Relaxed structures: Pt2SSe

In Pt2SSe, every Pt atom was replaced by Ni, Pd or Sn. Each began in the structure of Pt2SSe, and the atoms and the lattice relaxed within its symmetry.

Pt2SSe (P-4m2), relaxed in r2SCAN (VASP):
{"group": "P-4m2", "cell": {"a": 3.581, "c": 6.278}, "sites": [["Pt", "2g", 0, 0.5, 0.26], ["S", "1d", 0, 0, 0.5], ["Se", "1a", 0, 0, 0]]}

Pt2SSe (P-4m2), relaxed in PBEsol (VASP):
{"group": "P-4m2", "cell": {"a": 3.558, "c": 6.239}, "sites": [["Pt", "2g", 0, 0.5, 0.2608], ["S", "1d", 0, 0, 0.5], ["Se", "1a", 0, 0, 0]]}

Pt2SSe (P-4m2), relaxed in GAM (VASP):
{"group": "P-4m2", "cell": {"a": 3.645, "c": 6.239}, "sites": [["Pt", "2g", 0, 0.5, 0.2605], ["S", "1d", 0, 0, 0.5], ["Se", "1a", 0, 0, 0]]}

Ni2SSe (P-4m2), relaxed in r2SCAN (VASP):
{"group": "P-4m2", "cell": {"a": 3.387, "c": 5.927}, "sites": [["Ni", "2g", 0, 0.5, 0.2631], ["S", "1d", 0, 0, 0.5], ["Se", "1a", 0, 0, 0]]}

Ni2SSe (P-4m2), relaxed in PBEsol (VASP):
{"group": "P-4m2", "cell": {"a": 3.389, "c": 5.811}, "sites": [["Ni", "2g", 0, 0.5, 0.2652], ["S", "1d", 0, 0, 0.5], ["Se", "1a", 0, 0, 0]]}

Ni2SSe (P-4m2), relaxed in GAM (VASP) (doubtful: it relaxed to a cell whose proportions differ from the given one's by over 8%):
{"group": "P-4m2", "cell": {"a": 3.577, "c": 5.665}, "sites": [["Ni", "2g", 0, 0.5, 0.2693], ["S", "1d", 0, 0, 0.5], ["Se", "1a", 0, 0, 0]]}

Pd2SSe (P-4m2), relaxed in PBEsol (VASP):
{"group": "P-4m2", "cell": {"a": 3.558, "c": 6.264}, "sites": [["Pd", "2g", 0, 0.5, 0.2608], ["S", "1d", 0, 0, 0.5], ["Se", "1a", 0, 0, 0]]}

Pd2SSe (P-4m2), relaxed in GAM (VASP):
{"group": "P-4m2", "cell": {"a": 3.744, "c": 6.211}, "sites": [["Pd", "2g", 0, 0.5, 0.2616], ["S", "1d", 0, 0, 0.5], ["Se", "1a", 0, 0, 0]]}

Sn2SSe (P-4m2), unstable to distortion according to a learned potential, relaxed in r2SCAN (VASP):
{"group": "P-4m2", "cell": {"a": 3.751, "c": 8.021}, "sites": [["S", "1d", 0, 0, 0.5], ["Se", "1a", 0, 0, 0], ["Sn", "2g", 0, 0.5, 0.2586]]}

Sn2SSe (P-4m2), unstable to distortion according to a learned potential, relaxed in PBEsol (VASP):
{"group": "P-4m2", "cell": {"a": 3.694, "c": 8.018}, "sites": [["S", "1d", 0, 0, 0.5], ["Se", "1a", 0, 0, 0], ["Sn", "2g", 0, 0.5, 0.2587]]}

Sn2SSe (P-4m2), unstable to distortion according to a learned potential, relaxed in GAM (VASP) (doubtful: it relaxed to a cell whose proportions differ from the given one's by over 8%):
{"group": "P-4m2", "cell": {"a": 4.094, "c": 7.999}, "sites": [["S", "1d", 0, 0, 0.5], ["Se", "1a", 0, 0, 0], ["Sn", "2g", 0, 0.5, 0.2603]]}

Ni2SSe (P-4m2), held on the lattice of Pt2SSe, spin-polarized, relaxed in r2SCAN (VASP):
{"group": "P-4m2", "cell": {"a": 3.581, "c": 6.277}, "sites": [["Ni", "2g", 0, 0.5, 0.2639], ["S", "1d", 0, 0, 0.5], ["Se", "1a", 0, 0, 0]]}

Ni2SSe (P-4m2), held on the lattice of Pt2SSe, spin-polarized, relaxed in PBEsol (VASP):
{"group": "P-4m2", "cell": {"a": 3.559, "c": 6.238}, "sites": [["Ni", "2g", 0, 0.5, 0.2646], ["S", "1d", 0, 0, 0.5], ["Se", "1a", 0, 0, 0]]}

Ni2SSe (P-4m2), held on the lattice of Pt2SSe, spin-polarized, relaxed in GAM (VASP):
{"group": "P-4m2", "cell": {"a": 3.645, "c": 6.239}, "sites": [["Ni", "2g", 0, 0.5, 0.2676], ["S", "1d", 0, 0, 0.5], ["Se", "1a", 0, 0, 0]]}
